Relaxed structures: I4mm BaSrTi2O6(100) [perovskite (110)] on Fd-3m MgAl2O4(110)

1 cell of BaSrTi2O6(100) on 1 of MgAl2O4(110), with [010] along [1-10]; the film is strained by +2.2% and +1.7% in the plane and −0.6% along its normal. The learned potential PET-MAD placed the film on the substrate, for up to three pairs of terminations. DFT then relaxed up to 6 Å on each side of the interface, with the rest of the substrate held and the rest of the film rigid, and the same atoms of each slab alone.

The strained slab of I4mm BaSrTi2O6(100) [perovskite (110)] alone (7 Ba, 42 O, 7 Sr and 14 Ti atoms), relaxed in r2SCAN+rVV10:
70
Lattice="5.7005 0 0 0 8.0617 0 0 0 32" pbc="T T F"
O 5.376 1.058 6.626
O 2.217 4.874 6.624
Ba 0.916 6.991 7.548
Sr 0.965 2.973 7.746
O 3.785 6.968 7.702
Ti 4.059 0.997 7.761
O 3.734 2.924 7.759
Ti 3.514 4.998 7.779
O 2.126 0.926 8.932
O 5.421 4.904 8.9
O 5.053 0.889 9.265
O 2.486 5.035 9.269
Ti 0.99 1.029 10.446
O 0.873 6.932 10.438
O 0.919 2.894 10.465
Ba 3.778 2.986 10.49
Ti 0.867 5.085 10.455
Sr 3.753 7.055 10.479
O 2.352 0.881 11.776
O 5.141 4.962 11.79
O 5.17 0.915 11.902
O 2.278 4.928 11.902
Ti 3.793 1.048 13.234
O 3.742 2.883 13.207
Sr 0.927 3.06 13.224
Ti 3.793 5.08 13.234
O 3.737 6.915 13.204
Ba 0.914 7.04 13.219
O 2.316 0.909 14.6
O 5.14 0.903 14.59
O 2.298 4.932 14.582
O 5.158 4.938 14.572
Ti 0.943 1.05 16.006
O 0.887 2.884 15.976
Ba 3.764 3.009 15.991
Ti 0.943 5.079 16.006
O 0.892 6.914 15.979
Sr 3.777 7.091 15.996
O 2.308 0.907 17.344
O 5.149 0.901 17.354
O 2.29 4.934 17.361
O 5.167 4.94 17.371
O 3.737 6.915 18.747
Ti 3.793 1.048 18.777
O 3.742 2.883 18.751
Sr 0.927 3.06 18.767
Ti 3.793 5.08 18.777
Ba 0.914 7.04 18.762
O 2.316 0.909 20.143
O 5.14 0.903 20.133
O 2.298 4.932 20.125
O 5.158 4.938 20.116
Ti 0.856 1.032 21.528
O 0.873 2.885 21.514
Ba 3.732 3 21.493
Ti 0.978 5.09 21.544
O 0.921 6.93 21.538
Sr 3.784 7.072 21.524
O 5.05 5.025 22.732
O 2.429 0.904 22.754
O 5.355 0.912 23.032
O 2.115 4.898 23.047
Ti 3.463 1.024 24.234
O 3.786 2.926 24.238
Sr 0.847 2.966 24.231
Ti 4.03 5.009 24.221
O 3.721 6.949 24.291
Ba 0.917 7.009 24.447
O 2.158 1.062 25.39
O 5.334 4.88 25.372
